Relaxed structures from a DFT study of Hf(NEt2)4 adsorbed on amorphous Al2O3 with 7.2 OH per nm²

They can include metastable forms and reference structures, such as a clean host or a free molecule. Learned potentials proposed many of the starting structures, and made any amorphous part.

A slab (Al72C16H68HfN4O122), relaxed in r2SCAN+rVV10 with the first 104 atoms held:
283
Lattice="14.9465 0 0 -0.4733 14.8365 0 0 0 36" pbc="T T F"
H 10.179 3.767 5
H 2.469 11.185 5
H 1.038 0.044 5.199
H 8.275 7.462 5.199
H 3.041 3.541 5.731
H 10.277 10.959 5.731
O 0.355 0.411 5.761
O 10.582 3.503 5.829
O 7.592 7.829 5.761
O 2.872 10.921 5.829
H 12.92 3.476 6.071
H 5.21 10.895 6.071
O 3.419 3.941 6.52
O 10.655 11.36 6.52
H 5.532 0.909 6.611
H 12.769 8.327 6.611
O 12.959 4.206 6.703
H 6.51 6.627 6.696
O 5.249 11.624 6.703
H 13.746 14.045 6.696
O 0.907 3.279 6.923
O 9.609 5.759 6.856
O 8.144 10.697 6.923
O 1.899 13.177 6.856
O 2.869 1.349 7.008
O 5.553 1.782 7.013
O 10.105 8.767 7.008
O 12.79 9.2 7.013
O 9.796 0.95 7.106
Al 0.861 1.464 7.097
Al 9.611 2.621 7.104
O 7.967 3.343 7.13
Al 11.228 4.802 7.081
O 2.086 8.368 7.106
Al 8.097 8.883 7.097
Al 1.901 10.039 7.104
O 0.257 10.761 7.13
Al 3.518 12.22 7.081
O 6.423 5.827 7.281
O 13.659 13.245 7.281
Al 8.091 5.105 7.485
Al 0.382 12.523 7.485
Al 4.02 2.601 7.626
O 11.853 6.381 7.639
Al 11.257 10.019 7.626
O 4.143 13.8 7.639
O 14.057 1.818 7.656
O 6.348 9.236 7.656
Al 2.06 4.405 7.78
Al 10.14 7.227 7.85
Al 9.296 11.824 7.78
Al 2.43 14.646 7.85
Al 14.329 3.701 7.858
Al 6.62 11.12 7.858
O 3.364 5.818 8.201
O 10.601 13.236 8.201
Al 6.812 2.434 8.336
O 10.482 3.667 8.326
Al 14.049 9.853 8.336
O 2.772 11.086 8.326
Al 10.332 0.011 8.432
O 1.192 0.202 8.424
Al 2.622 7.429 8.432
O 8.428 7.62 8.424
O 5.396 3.583 8.509
O 0.506 5.039 8.528
Al 5.085 5.312 8.5
O 12.633 11.001 8.509
O 7.743 12.458 8.528
Al 12.322 12.73 8.5
O 2.82 3.28 8.972
O 10.057 10.698 8.972
Al 12.64 7.015 9.114
Al 4.93 14.433 9.114
O 6.635 0.832 9.174
Al 13.199 1.683 9.16
O 8.344 5.219 9.245
O 13.872 8.251 9.174
Al 5.489 9.102 9.16
O 0.634 12.637 9.245
O 11.574 0.961 9.329
O 3.864 8.38 9.329
O 13.266 3.426 9.36
O 5.556 10.844 9.36
O 3.74 0.205 9.503
O 10.977 7.623 9.503
O 8.234 2.634 9.619
O 0.524 10.053 9.619
Al 7.493 6.851 9.739
O 1.411 7.275 9.674
Al -0.216 14.27 9.739
O 8.648 14.694 9.674
Al 9.451 3.925 9.782
Al 1.741 11.344 9.782
O 5.783 6.028 9.955
O 13.02 13.446 9.955
O 13.334 5.786 10.122
O 5.624 13.205 10.122
Al 0.323 5.853 10.183
Al 7.559 13.271 10.183
O 14.385 0.993 10.252
O 6.675 8.411 10.252
Al 7.978 1.094 10.604
Al 0.268 8.512 10.604
Al 2.657 3.553 10.642
Al 9.899 10.977 10.64
Al 12.511 4.339 10.698
Al 4.802 11.745 10.702
O 10.708 4.454 10.955
O 2.996 11.885 10.955
Al 2.932 0.412 11.084
Al 11.049 0.905 11.092
Al 10.183 7.833 11.092
Al 3.343 8.34 11.083
O 1.117 4.373 11.187
O 8.63 6.928 11.197
O 8.364 11.798 11.19
O 0.897 14.357 11.229
O 3.999 4.342 11.498
O 11.239 11.76 11.501
O 9.553 1.7 11.568
O 2.807 2.097 11.569
O 0.148 6.92 11.623
O 1.843 9.119 11.567
O 10.059 9.527 11.585
O 7.377 14.338 11.609
O 12.368 1.998 11.708
Al 5.189 5.749 11.69
O 4.656 9.469 11.657
Al 12.427 13.168 11.704
O 6.639 1.696 11.762
O 13.877 9.117 11.767
Al 13.979 1.231 11.897
Al 6.243 8.654 11.899
O 3.735 6.926 12.065
O 10.958 14.33 12.088
O 11.392 7.206 12.177
O 3.658 14.614 12.177
O 6.656 4.764 12.308
O 13.889 12.192 12.322
O 12.703 4.514 12.504
O 6.246 7.062 12.533
O 5 11.948 12.51
O 13.47 14.492 12.565
Al 7.836 6.281 12.693
Al 0.118 13.713 12.748
Al 5.416 0.793 12.768
Al 6.651 3.109 12.825
Al 10.842 4.839 12.816
Al 12.673 8.207 12.788
Al 13.892 10.532 12.827
Al 3.13 12.289 12.812
Al 0.679 3.838 12.867
Al 7.919 11.265 12.867
O 14.497 2.49 12.973
Al 3.679 3.447 13.048
O 6.789 9.925 12.956
Al 10.904 10.83 13.031
Al 9.479 2.049 13.314
O 9.114 5.149 13.34
Al 0.349 6.875 13.329
Al 1.777 9.473 13.312
Al 7.561 14.297 13.308
O 1.406 12.582 13.361
O 5.065 2.459 13.487
Al 12.555 2.749 13.477
O 10.801 3.159 13.541
O 12.306 9.878 13.499
Al 4.849 10.218 13.455
O 3.092 10.594 13.533
H 8.689 4.244 13.66
H 0.991 11.675 13.67
O 8.074 2.922 13.805
O 2.062 3.14 13.774
O 0.109 5.199 13.799
O 0.368 10.338 13.8
O 9.289 10.552 13.794
O 7.353 12.625 13.806
O 9.476 0.324 13.855
O 3.997 5.089 13.902
Al 3.521 6.987 13.941
O 13.632 7.211 13.919
O 8.611 7.464 13.867
O 1.802 7.75 13.878
O 11.218 12.51 13.905
O 5.909 14.638 13.89
O 1.357 0.04 13.981
Al 10.708 14.386 13.954
Al 13.171 5.424 14.083
Al 5.47 12.857 14.101
O 4.623 8.523 14.166
O 12.242 1.062 14.301
O 11.395 5.746 14.333
O 3.705 13.18 14.324
Al 8.748 9.047 14.619
Al 1.544 1.669 14.66
H 11.418 12.397 14.847
O 13.122 3.772 14.921
H 4.061 5.037 14.873
Al 9.887 6.54 14.85
O 5.403 11.211 14.939
Al 2.251 14.007 14.898
H 5.091 8.373 14.998
H 13.804 12.154 15.216
O 3.094 0.962 15.333
H 12.256 1.161 15.268
H 13.931 3.392 15.33
H 6.19 10.797 15.349
O 10.264 8.328 15.35
H 13.207 13.826 15.405
O 3.616 6.651 15.686
O 7.454 9.471 15.7
O 0.371 2.253 15.788
O 10.512 14.09 15.751
C 13.676 12.984 15.922
H 9.629 13.695 15.969
H 3.638 1.249 16.067
H 10.781 8.616 16.103
H -0.276 13.284 16.241
H 6.832 14.81 16.224
H 9.523 1.443 16.349
H 10.462 2.918 16.252
O 9.191 5.955 16.299
H 3.159 7.206 16.316
O 1.816 13.378 16.438
H 0.117 1.7 16.533
H 9.161 5.029 16.533
H 10.005 11.064 16.544
H 7.416 9.039 16.556
H 11.917 12.06 16.745
H 2.074 12.483 16.657
H 6.097 13.321 16.871
C 9.977 2.23 16.965
H 8.099 3.303 16.972
H 7.644 11.583 17.08
C 12.832 12.538 17.114
C 6.512 14.301 17.134
H 11.85 4.246 17.449
H 13.254 3.184 17.475
H 0.538 0.001 17.623
H 6.178 0.049 17.583
C 9.636 10.992 17.573
N 8.764 13.299 17.606
C 8.861 2.984 17.689
H 13.373 11.742 17.652
N 10.964 1.6 17.835
H 9.373 9.95 17.77
C 8.437 11.898 17.773
N 12.459 13.593 18.038
Hf 10.561 14.387 18.043
C 12.461 3.609 18.092
C 7.685 14.141 18.1
H 14.251 1.164 18.218
H 9.235 3.866 18.213
H 8.549 0.312 18.315
H 10.451 11.262 18.253
H 8.369 2.354 18.433
C 14.878 0.305 18.477
C 11.64 2.509 18.753
H 8.036 11.727 18.789
H 12.921 4.241 18.855
C 13.509 13.999 18.961
H 7.318 13.763 19.068
H 14.139 13.131 19.207
H 0.616 0.621 19.27
H 12.293 1.906 19.392
H 10.917 2.979 19.438
H 13.035 14.318 19.895
N 10.389 14.321 20.106
H 9.772 1.244 20.224
H 11.45 12.545 20.223
H 9.033 11.993 20.708
C 10.087 0.437 20.891
C 10.843 13.173 20.882
H 8.684 14.818 21.267
C 9.728 12.321 21.484
H 11.788 1.475 21.748
H 11.516 13.489 21.695
H 10.145 11.437 21.972
C 10.838 1.047 22.074
H 9.155 12.869 22.235
H 10.242 1.84 22.532
H 11.05 0.308 22.849

A slab (Al72C16H68HfN4O122), relaxed in r2SCAN+rVV10 with the first 104 atoms held:
283
Lattice="14.9465 0 0 -0.4733 14.8365 0 0 0 36" pbc="T T F"
H 10.179 3.767 5
H 2.469 11.185 5
H 1.038 0.044 5.199
H 8.275 7.462 5.199
H 3.041 3.541 5.731
H 10.277 10.959 5.731
O 0.355 0.411 5.761
O 10.582 3.503 5.829
O 7.592 7.829 5.761
O 2.872 10.921 5.829
H 12.92 3.476 6.071
H 5.21 10.895 6.071
O 3.419 3.941 6.52
O 10.655 11.36 6.52
H 5.532 0.909 6.611
H 12.769 8.327 6.611
O 12.959 4.206 6.703
H 6.51 6.627 6.696
O 5.249 11.624 6.703
H 13.746 14.045 6.696
O 0.907 3.279 6.923
O 9.609 5.759 6.856
O 8.144 10.697 6.923
O 1.899 13.177 6.856
O 2.869 1.349 7.008
O 5.553 1.782 7.013
O 10.105 8.767 7.008
O 12.79 9.2 7.013
O 9.796 0.95 7.106
Al 0.861 1.464 7.097
Al 9.611 2.621 7.104
O 7.967 3.343 7.13
Al 11.228 4.802 7.081
O 2.086 8.368 7.106
Al 8.097 8.883 7.097
Al 1.901 10.039 7.104
O 0.257 10.761 7.13
Al 3.518 12.22 7.081
O 6.423 5.827 7.281
O 13.659 13.245 7.281
Al 8.091 5.105 7.485
Al 0.382 12.523 7.485
Al 4.02 2.601 7.626
O 11.853 6.381 7.639
Al 11.257 10.019 7.626
O 4.143 13.8 7.639
O 14.057 1.818 7.656
O 6.348 9.236 7.656
Al 2.06 4.405 7.78
Al 10.14 7.227 7.85
Al 9.296 11.824 7.78
Al 2.43 14.646 7.85
Al 14.329 3.701 7.858
Al 6.62 11.12 7.858
O 3.364 5.818 8.201
O 10.601 13.236 8.201
Al 6.812 2.434 8.336
O 10.482 3.667 8.326
Al 14.049 9.853 8.336
O 2.772 11.086 8.326
Al 10.332 0.011 8.432
O 1.192 0.202 8.424
Al 2.622 7.429 8.432
O 8.428 7.62 8.424
O 5.396 3.583 8.509
O 0.506 5.039 8.528
Al 5.085 5.312 8.5
O 12.633 11.001 8.509
O 7.743 12.458 8.528
Al 12.322 12.73 8.5
O 2.82 3.28 8.972
O 10.057 10.698 8.972
Al 12.64 7.015 9.114
Al 4.93 14.433 9.114
O 6.635 0.832 9.174
Al 13.199 1.683 9.16
O 8.344 5.219 9.245
O 13.872 8.251 9.174
Al 5.489 9.102 9.16
O 0.634 12.637 9.245
O 11.574 0.961 9.329
O 3.864 8.38 9.329
O 13.266 3.426 9.36
O 5.556 10.844 9.36
O 3.74 0.205 9.503
O 10.977 7.623 9.503
O 8.234 2.634 9.619
O 0.524 10.053 9.619
Al 7.493 6.851 9.739
O 1.411 7.275 9.674
Al -0.216 14.27 9.739
O 8.648 14.694 9.674
Al 9.451 3.925 9.782
Al 1.741 11.344 9.782
O 5.783 6.028 9.955
O 13.02 13.446 9.955
O 13.334 5.786 10.122
O 5.624 13.205 10.122
Al 0.323 5.853 10.183
Al 7.559 13.271 10.183
O 14.385 0.993 10.252
O 6.675 8.411 10.252
Al 7.978 1.094 10.604
Al 0.268 8.512 10.604
Al 2.668 3.556 10.644
Al 9.898 10.977 10.64
Al 12.506 4.331 10.703
Al 4.803 11.747 10.703
O 10.7 4.457 10.955
O 2.998 11.88 10.954
Al 2.941 0.414 11.089
Al 11.053 0.914 11.079
Al 10.179 7.835 11.089
Al 3.34 8.336 11.084
O 1.134 4.378 11.193
O 8.617 6.95 11.21
O 8.363 11.794 11.197
O 0.911 14.354 11.211
O 4.016 4.333 11.512
O 11.246 11.754 11.493
O 9.55 1.701 11.568
O 2.825 2.103 11.581
O 0.142 6.92 11.616
O 1.843 9.124 11.562
O 10.059 9.527 11.579
O 7.381 14.338 11.619
O 12.361 2.036 11.663
Al 5.192 5.757 11.685
O 4.655 9.447 11.672
Al 12.425 13.162 11.689
O 6.67 1.689 11.803
O 13.883 9.116 11.775
Al 13.954 1.236 11.898
Al 6.255 8.648 11.901
O 3.717 6.911 12.062
O 10.959 14.334 12.062
O 11.384 7.209 12.179
O 3.676 14.617 12.175
O 6.66 4.765 12.311
O 13.889 12.188 12.318
O 12.701 4.522 12.509
O 6.234 7.053 12.524
O 4.992 11.948 12.512
O 13.469 14.483 12.535
Al 7.846 6.295 12.726
Al 0.115 13.709 12.714
Al 5.427 0.774 12.796
Al 6.608 3.125 12.799
Al 10.81 4.864 12.823
Al 12.666 8.207 12.787
Al 13.887 10.533 12.835
Al 3.132 12.275 12.814
Al 0.681 3.841 12.87
Al 7.927 11.242 12.879
O 14.491 2.505 12.96
O 6.768 9.928 12.96
Al 10.906 10.834 13.034
Al 3.664 3.434 13.056
Al 9.527 2.03 13.304
Al 0.333 6.879 13.319
Al 1.772 9.481 13.305
O 1.407 12.585 13.342
Al 7.579 14.273 13.323
O 9.149 5.249 13.387
O 5.066 2.454 13.497
Al 12.563 2.798 13.455
O 10.799 3.169 13.532
O 12.304 9.871 13.503
Al 4.854 10.198 13.462
O 3.094 10.59 13.538
H 0.981 11.672 13.662
O 8.086 2.96 13.807
O 2.053 3.126 13.792
O 0.11 5.203 13.8
O 0.374 10.363 13.799
O 9.3 10.53 13.797
O 7.347 12.606 13.806
O 1.333 0.047 13.926
O 9.495 0.327 13.864
H 8.48 3.901 13.877
O 3.969 5.084 13.928
Al 3.483 6.981 13.924
O 13.63 7.22 13.921
O 1.773 7.762 13.861
O 11.208 12.49 13.893
Al 10.753 14.382 13.933
O 5.924 14.627 13.921
O 8.48 7.5 13.97
Al 13.164 5.435 14.092
Al 5.458 12.842 14.103
O 12.307 1.098 14.168
O 4.593 8.499 14.185
O 11.415 5.747 14.346
O 3.685 13.171 14.34
Al 1.537 1.639 14.659
Al 8.785 9.064 14.703
Al 9.816 6.447 14.758
O 13.122 3.785 14.939
H 3.981 5.015 14.899
O 5.408 11.198 14.946
H 11.276 12.427 14.863
Al 2.163 13.939 14.863
H 12.684 0.969 15.047
H 4.821 8.424 15.121
O 3.056 0.889 15.342
H 13.924 3.396 15.348
H 6.224 10.825 15.346
O 10.271 8.233 15.354
O 3.463 6.711 15.689
O 10.827 14.051 15.675
O 0.337 2.178 15.792
O 7.628 9.694 15.835
H 10.978 8.526 15.93
H 3.671 1.195 16.01
H 10.058 1.876 15.978
H 5.781 3.154 16.208
H 2.798 7.167 16.204
H 10.503 3.529 16.321
O 9.27 5.733 16.265
O 1.46 13.296 16.285
H 10.461 14.654 16.321
H 8.678 0.185 16.358
H 7.206 1.158 16.36
H 6.213 6.973 16.38
H 0.203 1.681 16.601
H 7.341 9.138 16.562
H 1.638 12.403 16.576
C 10.245 2.582 16.805
H 4.651 5.281 16.908
C 7.899 0.605 16.998
H 12.346 2.048 16.962
H 9.674 6.227 17.037
H 4.346 2.839 17.223
C 5.354 3.269 17.209
C 6.544 6.789 17.421
H 7.57 7.182 17.475
H 6.891 14.601 17.45
C 11.459 2.092 17.6
N 9.041 2.761 17.601
C 5.284 4.732 17.616
H 11.557 5.108 17.742
N 6.59 5.36 17.681
H 5.967 2.691 17.904
H 11.306 1.103 18.039
C 8.471 1.512 18.089
H 5.685 8.662 18.125
Hf 8.458 4.65 18.177
H 11.923 6.748 18.228
H 9.371 8.673 18.227
H 4.623 7.269 18.311
H 11.676 2.78 18.419
C 5.662 7.595 18.373
H 4.757 4.793 18.584
C 11.422 5.822 18.565
H 9.211 0.939 18.669
N 9.991 6.027 18.745
H 7.679 1.766 18.798
H 10.974 8.646 18.976
C 9.908 8.491 19.163
H 5.999 7.482 19.405
H 13.205 5.09 19.554
C 9.631 7.081 19.681
C 12.16 5.302 19.796
H 8.559 6.988 19.902
H 9.592 9.246 19.887
N 7.877 4.102 20.079
H 9.66 3.048 20.215
H 11.696 4.385 20.165
H 6.116 5.173 20.186
H 5.5 2.743 20.383
H 12.153 6.028 20.611
H 10.133 6.95 20.651
C 6.692 4.499 20.821
C 8.818 3.31 20.866
H 8.373 2.349 21.166
C 5.799 3.336 21.251
H 4.895 3.708 21.739
H 6.962 5.083 21.715
H 9.781 4.981 21.853
H 6.303 2.671 21.955
C 9.363 4.006 22.112
H 10.151 3.403 22.568
H 8.59 4.159 22.866

A slab (Al72C16H68HfN4O122), relaxed in r2SCAN+rVV10 with the first 104 atoms held:
283
Lattice="14.9465 0 0 -0.4733 14.8365 0 0 0 36" pbc="T T F"
H 10.179 3.767 5
H 2.469 11.185 5
H 1.038 0.044 5.199
H 8.275 7.462 5.199
H 3.041 3.541 5.731
H 10.277 10.959 5.731
O 0.355 0.411 5.761
O 10.582 3.503 5.829
O 7.592 7.829 5.761
O 2.872 10.921 5.829
H 12.92 3.476 6.071
H 5.21 10.895 6.071
O 3.419 3.941 6.52
O 10.655 11.36 6.52
H 5.532 0.909 6.611
H 12.769 8.327 6.611
O 12.959 4.206 6.703
H 6.51 6.627 6.696
O 5.249 11.624 6.703
H 13.746 14.045 6.696
O 0.907 3.279 6.923
O 9.609 5.759 6.856
O 8.144 10.697 6.923
O 1.899 13.177 6.856
O 2.869 1.349 7.008
O 5.553 1.782 7.013
O 10.105 8.767 7.008
O 12.79 9.2 7.013
O 9.796 0.95 7.106
Al 0.861 1.464 7.097
Al 9.611 2.621 7.104
O 7.967 3.343 7.13
Al 11.228 4.802 7.081
O 2.086 8.368 7.106
Al 8.097 8.883 7.097
Al 1.901 10.039 7.104
O 0.257 10.761 7.13
Al 3.518 12.22 7.081
O 6.423 5.827 7.281
O 13.659 13.245 7.281
Al 8.091 5.105 7.485
Al 0.382 12.523 7.485
Al 4.02 2.601 7.626
O 11.853 6.381 7.639
Al 11.257 10.019 7.626
O 4.143 13.8 7.639
O 14.057 1.818 7.656
O 6.348 9.236 7.656
Al 2.06 4.405 7.78
Al 10.14 7.227 7.85
Al 9.296 11.824 7.78
Al 2.43 14.646 7.85
Al 14.329 3.701 7.858
Al 6.62 11.12 7.858
O 3.364 5.818 8.201
O 10.601 13.236 8.201
Al 6.812 2.434 8.336
O 10.482 3.667 8.326
Al 14.049 9.853 8.336
O 2.772 11.086 8.326
Al 10.332 0.011 8.432
O 1.192 0.202 8.424
Al 2.622 7.429 8.432
O 8.428 7.62 8.424
O 5.396 3.583 8.509
O 0.506 5.039 8.528
Al 5.085 5.312 8.5
O 12.633 11.001 8.509
O 7.743 12.458 8.528
Al 12.322 12.73 8.5
O 2.82 3.28 8.972
O 10.057 10.698 8.972
Al 12.64 7.015 9.114
Al 4.93 14.433 9.114
O 6.635 0.832 9.174
Al 13.199 1.683 9.16
O 8.344 5.219 9.245
O 13.872 8.251 9.174
Al 5.489 9.102 9.16
O 0.634 12.637 9.245
O 11.574 0.961 9.329
O 3.864 8.38 9.329
O 13.266 3.426 9.36
O 5.556 10.844 9.36
O 3.74 0.205 9.503
O 10.977 7.623 9.503
O 8.234 2.634 9.619
O 0.524 10.053 9.619
Al 7.493 6.851 9.739
O 1.411 7.275 9.674
Al -0.216 14.27 9.739
O 8.648 14.694 9.674
Al 9.451 3.925 9.782
Al 1.741 11.344 9.782
O 5.783 6.028 9.955
O 13.02 13.446 9.955
O 13.334 5.786 10.122
O 5.624 13.205 10.122
Al 0.323 5.853 10.183
Al 7.559 13.271 10.183
O 14.385 0.993 10.252
O 6.675 8.411 10.252
Al 7.978 1.094 10.604
Al 0.268 8.512 10.604
Al 2.666 3.533 10.646
Al 9.878 10.983 10.645
Al 12.512 4.324 10.698
Al 4.8 11.747 10.695
O 2.998 11.92 10.929
O 10.706 4.464 10.952
Al 2.942 0.387 11.089
Al 11.055 0.924 11.076
Al 10.179 7.839 11.086
Al 3.341 8.341 11.077
O 1.135 4.363 11.203
O 8.621 6.939 11.217
O 8.351 11.813 11.218
O 0.906 14.355 11.2
O 4.005 4.321 11.507
O 11.237 11.764 11.491
O 9.554 1.699 11.556
O 2.842 2.075 11.582
O 12.361 2.064 11.647
O 0.143 6.921 11.621
O 1.846 9.125 11.568
O 4.657 9.449 11.646
O 10.066 9.529 11.584
O 7.386 14.334 11.639
O 6.597 1.658 11.749
Al 5.174 5.746 11.681
Al 12.423 13.17 11.685
O 13.891 9.128 11.782
Al 13.949 1.25 11.897
Al 6.244 8.656 11.902
O 3.714 6.911 12.049
O 10.97 14.348 12.059
O 11.386 7.215 12.18
O 3.636 14.527 12.219
O 6.629 4.755 12.318
O 13.901 12.202 12.326
O 12.699 4.541 12.508
O 6.221 7.057 12.527
O 5.033 11.932 12.465
O 13.467 14.494 12.531
Al 7.806 6.277 12.703
Al 0.114 13.722 12.694
Al 5.418 0.732 12.803
Al 6.624 3.083 12.789
Al 10.834 4.858 12.803
Al 12.668 8.225 12.78
Al 13.908 10.545 12.845
Al 3.27 12.426 12.797
Al 0.694 3.84 12.888
Al 7.864 11.321 12.913
O 14.476 2.525 12.963
O 6.813 9.909 12.965
Al 10.893 10.845 13.027
Al 3.669 3.418 13.055
Al 9.491 2.043 13.295
O 9.106 5.157 13.321
Al 0.354 6.899 13.324
Al 1.811 9.527 13.303
O 1.466 12.656 13.338
Al 7.553 14.286 13.348
Al 4.851 10.293 13.389
O 5.049 2.419 13.494
Al 12.564 2.813 13.455
O 10.799 3.171 13.536
O 12.305 9.891 13.503
O 3.097 10.678 13.517
H 8.684 4.241 13.619
H 1.08 11.74 13.627
O 8.075 2.918 13.732
O 2.059 3.092 13.81
O 0.121 5.217 13.804
O 0.397 10.388 13.807
O 9.275 10.568 13.783
O 1.313 0.076 13.901
O 9.512 0.329 13.881
O 3.93 5.086 13.904
Al 3.512 7.007 13.913
O 13.632 7.232 13.92
O 1.797 7.784 13.88
O 11.199 12.505 13.892
O 7.364 12.651 13.948
Al 10.761 14.405 13.926
O 8.52 7.435 13.954
O 5.935 14.701 14.002
Al 13.169 5.455 14.077
O 4.578 8.559 14.121
O 12.333 1.122 14.159
O 11.388 5.761 14.326
O 3.704 13.214 14.443
Al 8.737 9.069 14.595
Al 1.527 1.626 14.706
Al 5.492 12.994 14.699
Al 9.867 6.53 14.841
Al 2.094 13.906 14.84
H 12.862 0.925 14.941
O 13.109 3.822 14.942
H 3.985 5.041 14.875
O 5.428 11.142 14.916
H 11.308 12.435 14.855
H 4.871 8.474 15.036
H 6.492 4.311 15.219
H 13.911 3.427 15.343
O 10.265 8.317 15.293
H 6.205 10.695 15.311
O 2.918 0.793 15.546
H 6.636 1.882 15.717
O 3.629 6.719 15.684
O 10.931 14.092 15.681
O 0.275 2.198 15.78
H 10.965 8.672 15.839
O 7.59 9.577 15.81
H 8.279 13.88 15.945
H 1.158 12.184 16.123
C 6.235 3.942 16.212
H 3.01 7.184 16.246
O 1.388 13.11 16.215
H 5.15 3.831 16.272
O 9.247 5.784 16.272
H 10.621 14.762 16.288
H 8.015 2.741 16.353
H 3.23 0.867 16.482
C 6.933 2.613 16.481
H 9.709 4.983 16.523
H 7.367 8.93 16.483
H 0.192 1.796 16.645
H 4.156 10.617 16.698
N 5.62 13.302 16.701
H 7.184 11.833 16.769
H 6.547 4.716 16.913
H 3.546 12.937 16.92
C 8.053 13.77 17.003
C 6.922 12.789 17.235
C 4.478 12.641 17.407
H 7.841 14.772 17.399
H 1.077 0.119 17.481
H 8.966 13.411 17.48
C 4.446 11.126 17.612
N 6.629 2.053 17.799
H 2.497 2.557 17.941
H 4.22 2.851 17.929
H 5.409 10.734 17.941
Hf 5.708 0.285 18.005
H 8.531 4.18 18.161
N 3.721 0.851 18.257
H 6.817 12.594 18.308
C 3.438 2.291 18.441
H 3.712 10.905 18.39
H 4.439 13.035 18.448
C 1.247 0.314 18.539
H 2.408 13.805 18.645
H 0.955 1.333 18.803
C 2.694 0.011 18.909
H 9.066 2.652 18.884
C 6.913 2.942 18.923
H 6.221 3.797 18.915
C 8.343 3.468 18.965
H 0.123 14.469 19.09
H 8.215 0.564 19.491
H 6.694 2.391 19.841
C 3.381 2.735 19.898
H 8.521 3.988 19.909
N 5.869 14.576 19.853
H 2.794 0.093 19.999
H 3.299 3.822 19.952
H 7.812 13.803 20.198
C 7.269 14.76 20.239
H 5.591 11.844 20.28
H 2.526 2.311 20.426
H 4.289 2.432 20.425
H 4.038 13.811 20.474
C 5.063 13.874 20.846
C 5.553 12.467 21.176
C 7.95 0.548 21.615
H 6.55 12.477 21.619
H 7.394 1.482 21.714
H 9.01 0.766 21.762
H 5 14.463 21.771
H 4.878 11.992 21.891
H 7.163 14.719 22.42
